Relaxed structures from a DFT study of an adlayer of NH2 on Si-terminated C49-TiSi2(021) (axes a < c < b)

They can include metastable forms and reference structures, such as a clean host or a free molecule. Learned potentials proposed many of the starting structures, and made any amorphous part.

A slab (H44N22Si60Ti30), relaxed in rev-vdW-DF2 with the first 50 atoms held:
156
Lattice="11.7086 0 0 -1.6479 11.592 0 0 0 25" pbc="T T F"
Si 1.822 2.099 6
Si 10.859 4.418 6
Si 8.188 6.736 6
Si 5.517 9.055 6
Si 2.845 11.373 6
Si 8.806 2.053 6.371
Si 6.135 4.371 6.371
Si 3.464 6.689 6.371
Si 0.793 9.008 6.371
Si 9.83 11.326 6.371
Ti 7.108 0.096 7.026
Ti 4.437 2.414 7.026
Ti 1.766 4.732 7.026
Ti -0.906 7.051 7.026
Ti 8.132 9.369 7.026
Ti 11.299 2.226 7.299
Ti 8.627 4.544 7.299
Ti 5.956 6.863 7.299
Ti 3.285 9.181 7.299
Ti 0.614 11.499 7.299
Si 9.6 0.269 7.954
Si 6.929 2.587 7.954
Si 4.258 4.906 7.954
Si 1.586 7.224 7.954
Si -1.085 9.543 7.954
Si 4.876 0.222 8.325
Si 2.205 2.541 8.325
Si -0.466 4.859 8.325
Si 8.571 7.177 8.325
Si 5.9 9.496 8.325
Si 0.732 0.844 9.162
Si 9.77 3.162 9.162
Si 7.098 5.481 9.162
Si 4.427 7.799 9.162
Si 1.756 10.117 9.162
Si 7.717 0.797 9.533
Si 5.045 3.115 9.533
Si 2.374 5.434 9.533
Si -0.297 7.752 9.533
Si 8.74 10.07 9.533
Ti 3.347 1.158 10.188
Ti 0.676 3.477 10.188
Ti 9.713 5.795 10.188
Ti 7.042 8.114 10.188
Ti 4.371 10.432 10.188
Ti 10.209 0.97 10.46
Ti 7.538 3.289 10.46
Ti 4.866 5.607 10.46
Ti 2.195 7.926 10.46
Ti -0.476 10.244 10.46
Si 5.836 1.368 11.12
Si 0.494 5.983 11.118
Si 9.57 8.297 11.092
Si 6.88 10.61 11.095
Si 3.229 3.636 11.178
Si 10.123 3.578 11.407
Si 4.751 8.165 11.436
Si 1.103 1.221 11.505
Si 7.537 5.968 11.537
Si 2.116 10.588 11.562
Si 6.069 4.317 12.357
Si 3.389 6.505 12.44
Si 0.624 8.937 12.35
Si 8.722 1.93 12.461
Si 7.756 8.682 12.643
Si 9.764 11.253 12.584
Si 3.941 1.814 12.713
Si 10.297 6.497 12.682
Si 1.421 4.221 12.778
Si 4.865 11.247 12.773
Ti 11.194 2.275 13.177
Ti 8.723 4.492 13.258
Ti 5.891 6.796 13.253
Ti 3.262 9.024 13.35
Ti 1.149 6.769 13.49
Ti 6.369 2.111 13.585
Ti 7.435 11.242 13.59
Ti 0.551 11.523 13.59
Ti 3.984 4.242 13.747
Ti 10.073 8.924 13.697
Si 5.798 9.29 13.682
Si -0.468 4.657 14.12
Si 1.714 2.419 14.379
H 7.3 4.602 14.615
N 7.446 3.581 14.797
Si 3.393 11.052 14.794
H -0.357 7.029 14.889
Si 1.085 9.214 14.895
H 8.009 1.107 15.132
H 3.851 1.506 15.09
Si 8.57 7.38 15.218
N -0.294 8.026 15.21
N 6.532 9.894 15.213
N 3.686 0.511 15.28
N 8.935 5.652 15.307
N 6.759 7.013 15.304
N 3.883 8.161 15.323
N 2.159 6.21 15.419
Si 3.95 6.376 15.395
N 8.917 0.784 15.497
Si 10.208 2.007 15.477
H 8.188 3.428 15.515
H 1.872 5.245 15.581
N 9.635 10.084 15.643
Si 5.788 3.603 15.662
H 9.867 5.449 15.725
H 4.748 8.551 15.699
H 7.237 9.335 15.694
H 8.693 10.478 15.698
Si -0.82 11.373 15.734
H 6.311 7.772 15.822
N -0.274 4.858 15.942
H 6.659 6.194 15.935
H 5.901 10.378 15.878
N 6.088 1.873 15.958
H 8.31 5.264 16.025
H 3.14 8.383 16.02
N 4.07 3.735 16.114
H 3.293 0.368 16.223
N 1.603 2.688 16.224
H 1.785 6.794 16.183
H -0.653 7.981 16.177
H 0.159 5.693 16.331
H 8.716 0.284 16.371
H 5.307 1.396 16.396
H 3.65 2.849 16.386
H 0.164 4.032 16.366
H 9.712 9.398 16.407
H 6.924 1.692 16.522
N 4.173 10.791 16.454
N 11.291 0.98 16.587
H 2.017 3.556 16.563
N 1.631 8.975 16.696
H 2.032 1.933 16.78
N 9.478 3.024 16.814
H 3.886 4.438 16.857
H 4.122 9.856 16.856
H 0.178 1.716 17.005
N 8.927 7.718 17.027
H 10.022 3.845 17.091
N 6.498 4.512 17.055
H 2.183 9.708 17.147
N 4.204 6.255 17.216
H 4.009 11.449 17.217
H 10.793 0.487 17.345
H 7.397 4.108 17.341
N 0.012 11.336 17.347
H 0.947 8.61 17.364
H 8.39 8.447 17.509
H 0.614 10.538 17.53
H 9.256 2.468 17.648
H 5.159 6.384 17.553
H 8.834 6.878 17.608
H 3.605 6.928 17.706
H 5.891 4.561 17.875
H -0.541 11.528 18.185

A slab (H44N22Si60Ti30), relaxed in rev-vdW-DF2 with the first 50 atoms held:
156
Lattice="11.7086 0 0 -1.6479 11.592 0 0 0 25" pbc="T T F"
Si 1.822 2.099 6
Si 10.859 4.418 6
Si 8.188 6.736 6
Si 5.517 9.055 6
Si 2.845 11.373 6
Si 8.806 2.053 6.371
Si 6.135 4.371 6.371
Si 3.464 6.689 6.371
Si 0.793 9.008 6.371
Si 9.83 11.326 6.371
Ti 7.108 0.096 7.026
Ti 4.437 2.414 7.026
Ti 1.766 4.732 7.026
Ti -0.906 7.051 7.026
Ti 8.132 9.369 7.026
Ti 11.299 2.226 7.299
Ti 8.627 4.544 7.299
Ti 5.956 6.863 7.299
Ti 3.285 9.181 7.299
Ti 0.614 11.499 7.299
Si 9.6 0.269 7.954
Si 6.929 2.587 7.954
Si 4.258 4.906 7.954
Si 1.586 7.224 7.954
Si -1.085 9.543 7.954
Si 4.876 0.222 8.325
Si 2.205 2.541 8.325
Si -0.466 4.859 8.325
Si 8.571 7.177 8.325
Si 5.9 9.496 8.325
Si 0.732 0.844 9.162
Si 9.77 3.162 9.162
Si 7.098 5.481 9.162
Si 4.427 7.799 9.162
Si 1.756 10.117 9.162
Si 7.717 0.797 9.533
Si 5.045 3.115 9.533
Si 2.374 5.434 9.533
Si -0.297 7.752 9.533
Si 8.74 10.07 9.533
Ti 3.347 1.158 10.188
Ti 0.676 3.477 10.188
Ti 9.713 5.795 10.188
Ti 7.042 8.114 10.188
Ti 4.371 10.432 10.188
Ti 10.209 0.97 10.46
Ti 7.538 3.289 10.46
Ti 4.866 5.607 10.46
Ti 2.195 7.926 10.46
Ti -0.476 10.244 10.46
Si 5.821 1.379 11.141
Si 0.495 5.971 11.122
Si 9.573 8.276 11.07
Si 6.9 10.611 11.137
Si 3.227 3.637 11.171
Si 10.108 3.566 11.418
Si 4.757 8.19 11.434
Si 1.096 1.234 11.494
Si 7.54 5.959 11.544
Si 2.118 10.604 11.547
Si 6.067 4.309 12.347
Si 0.654 8.919 12.319
Si 3.373 6.558 12.416
Si 8.71 1.905 12.502
Si 9.773 11.238 12.502
Si 7.752 8.659 12.625
Si 10.309 6.476 12.68
Si 3.907 1.83 12.799
Si 1.424 4.215 12.776
Si 4.948 11.263 12.755
Ti 11.171 2.274 13.2
Ti 8.743 4.498 13.29
Ti 5.878 6.799 13.254
Ti 3.27 9.091 13.317
Ti 1.151 6.763 13.5
Ti 6.314 2.12 13.636
Ti 10.104 8.888 13.566
Ti 0.514 11.473 13.552
Ti 3.974 4.36 13.685
Si 5.824 9.31 13.713
Ti 7.57 11.209 13.743
Si -0.419 4.649 14.177
Si 1.728 2.325 14.282
H 7.263 4.677 14.619
Si 3.362 11.25 14.686
N 7.378 3.655 14.818
Si 1.071 9.239 14.833
H -0.346 7.072 15.007
Si 8.56 7.448 15.227
N -0.331 8.102 15.211
H 9.125 9.48 15.205
N 3.531 0.447 15.334
H 7.823 1.178 15.279
N 6.788 7.023 15.275
N 3.87 8.293 15.278
N 6.446 9.889 15.279
N 9.084 10.538 15.342
H 3.615 1.463 15.387
N 8.993 5.723 15.37
N 2.163 6.297 15.431
Si 3.949 6.508 15.363
Si 10.068 2.09 15.466
N 8.76 0.876 15.551
H 8.075 3.501 15.576
Si 5.673 3.725 15.643
Si -1.078 11.425 15.596
H 1.907 5.34 15.684
H 9.95 5.602 15.724
H 4.735 8.674 15.67
H 6.312 7.767 15.79
H 5.766 10.454 15.831
H 6.68 6.198 15.902
H 7.059 9.361 15.909
N 5.915 2.005 15.993
N 3.973 4.023 16.01
N -0.065 4.781 15.987
H 3.122 8.528 15.967
N 1.866 2.539 16.086
H 3.248 3.266 16.139
H 8.411 5.326 16.12
H 3.183 0.106 16.239
H 1.797 6.913 16.171
H -0.645 8.169 16.187
H 8.54 10.519 16.214
H 8.641 0.338 16.418
H 5.101 1.574 16.424
N 4.166 10.936 16.35
H 1.325 3.328 16.455
H 0.133 5.654 16.479
N 11.184 1.117 16.592
H 6.72 1.821 16.599
H -0.484 4.119 16.638
N 1.635 9.094 16.65
H 1.921 1.736 16.714
H 4.019 10.008 16.743
H 3.84 4.698 16.785
N 9.32 3.083 16.869
H 0.109 1.783 17.04
N 6.403 4.628 17.036
N 8.606 8.056 16.957
H 5.627 0.002 17.107
H 2.137 9.846 17.126
N 4.246 6.473 17.196
N -0.417 11.029 17.221
H 9.687 3.953 17.257
H 1.092 8.564 17.337
H 9.363 8.642 17.313
H 0.252 10.269 17.311
H 10.695 0.631 17.364
H 7.258 4.165 17.361
H 5.208 6.619 17.506
H 3.672 7.196 17.642
H 9.085 2.473 17.66
H 8.29 7.43 17.704
H 5.772 4.742 17.832
H -0.945 11.159 18.085

A slab (H44N22Si60Ti30), relaxed in rev-vdW-DF2 with the first 50 atoms held:
156
Lattice="11.7086 0 0 -1.6479 11.592 0 0 0 25" pbc="T T F"
Si 1.822 2.099 6
Si 10.859 4.418 6
Si 8.188 6.736 6
Si 5.517 9.055 6
Si 2.845 11.373 6
Si 8.806 2.053 6.371
Si 6.135 4.371 6.371
Si 3.464 6.689 6.371
Si 0.793 9.008 6.371
Si 9.83 11.326 6.371
Ti 7.108 0.096 7.026
Ti 4.437 2.414 7.026
Ti 1.766 4.732 7.026
Ti -0.906 7.051 7.026
Ti 8.132 9.369 7.026
Ti 11.299 2.226 7.299
Ti 8.627 4.544 7.299
Ti 5.956 6.863 7.299
Ti 3.285 9.181 7.299
Ti 0.614 11.499 7.299
Si 9.6 0.269 7.954
Si 6.929 2.587 7.954
Si 4.258 4.906 7.954
Si 1.586 7.224 7.954
Si -1.085 9.543 7.954
Si 4.876 0.222 8.325
Si 2.205 2.541 8.325
Si -0.466 4.859 8.325
Si 8.571 7.177 8.325
Si 5.9 9.496 8.325
Si 0.732 0.844 9.162
Si 9.77 3.162 9.162
Si 7.098 5.481 9.162
Si 4.427 7.799 9.162
Si 1.756 10.117 9.162
Si 7.717 0.797 9.533
Si 5.045 3.115 9.533
Si 2.374 5.434 9.533
Si -0.297 7.752 9.533
Si 8.74 10.07 9.533
Ti 3.347 1.158 10.188
Ti 0.676 3.477 10.188
Ti 9.713 5.795 10.188
Ti 7.042 8.114 10.188
Ti 4.371 10.432 10.188
Ti 10.209 0.97 10.46
Ti 7.538 3.289 10.46
Ti 4.866 5.607 10.46
Ti 2.195 7.926 10.46
Ti -0.476 10.244 10.46
Si 5.833 1.391 11.135
Si 0.48 5.982 11.113
Si 9.561 8.271 11.067
Si 6.892 10.606 11.11
Si 3.218 3.648 11.164
Si 4.765 8.199 11.441
Si 1.102 1.2 11.476
Si 10.131 3.568 11.454
Si 2.113 10.597 11.548
Si 7.529 5.928 11.585
Si 6.013 4.284 12.335
Si 0.649 8.894 12.279
Si 3.373 6.598 12.441
Si 8.704 1.943 12.461
Si 9.761 11.204 12.507
Si 7.745 8.666 12.626
Si 10.255 6.451 12.678
Si 4.951 11.258 12.714
Si 3.96 1.832 12.786
Si 1.372 4.253 12.75
Ti 11.284 2.194 13.204
Ti 5.867 6.832 13.298
Ti 3.281 9.123 13.325
Ti 8.765 4.412 13.447
Ti 1.119 6.762 13.504
Ti 0.525 11.467 13.531
Ti 10.119 8.828 13.566
Ti 7.493 11.3 13.609
Ti 6.322 2.136 13.711
Ti 3.919 4.411 13.681
Si 5.832 9.342 13.739
Si 1.961 2.421 14.139
Si -0.443 4.71 14.185
H 7.083 4.819 14.576
Si 3.404 11.351 14.644
Si 1.065 9.184 14.744
N 7.153 3.823 14.898
H -0.267 6.963 14.934
N -0.285 8.015 15.122
Si 9.368 2.672 15.214
Si 9.37 10.604 15.194
N 3.52 0.445 15.294
N 8.537 1.083 15.34
N 6.829 7.138 15.339
Si 8.646 7.518 15.26
N 3.786 8.405 15.347
N 6.537 9.994 15.256
H 7.516 1.008 15.421
N 10.951 1.96 15.404
N 8.955 5.739 15.373
Si 3.896 6.61 15.423
H 3.581 1.452 15.451
N 2.111 6.371 15.475
N -0.708 11.329 15.477
Si 5.5 3.887 15.743
H 4.656 8.784 15.726
H 0.896 0.693 15.826
H 7.691 3.751 15.781
H 1.901 5.411 15.753
H 9.895 5.62 15.766
H 6.34 7.909 15.797
H 7.215 9.454 15.793
H -0.075 2.536 15.888
H 5.865 10.507 15.868
H 10.843 1.102 15.961
N 1.881 2.565 15.981
N -0.108 4.715 16.025
H 6.692 6.347 16.003
H 3.052 8.649 16.037
N 5.782 2.162 16.093
N 3.825 4.183 16.096
H 8.35 5.412 16.139
H -0.68 8.039 16.078
H 3.208 0.018 16.173
H 8.899 0.589 16.169
H 3.16 3.372 16.203
H 1.696 6.993 16.184
H -0.191 10.768 16.169
H 1.336 3.381 16.301
N 4.214 11.027 16.305
H 4.989 1.704 16.54
H 0.099 5.596 16.498
H 1.795 1.789 16.635
H 11.001 4.166 16.646
N 1.364 9.346 16.598
H 6.589 2.059 16.722
H 3.961 10.148 16.757
H 3.69 4.847 16.881
H 5.77 0.153 17.022
N 8.949 3.176 16.978
N 9.121 7.803 16.995
N 8.845 10.915 16.954
N 6.249 4.772 17.136
H 1.955 10.037 17.061
N 4.157 6.612 17.271
H 9.073 8.76 17.348
H 0.744 8.912 17.285
H 9.354 4.01 17.407
H 7.976 10.559 17.354
H 7.063 4.269 17.508
H 9.098 2.399 17.632
H 5.108 6.815 17.586
H 8.77 7.158 17.709
H 3.546 7.321 17.692
H 9.563 10.917 17.684
H 5.598 4.95 17.902
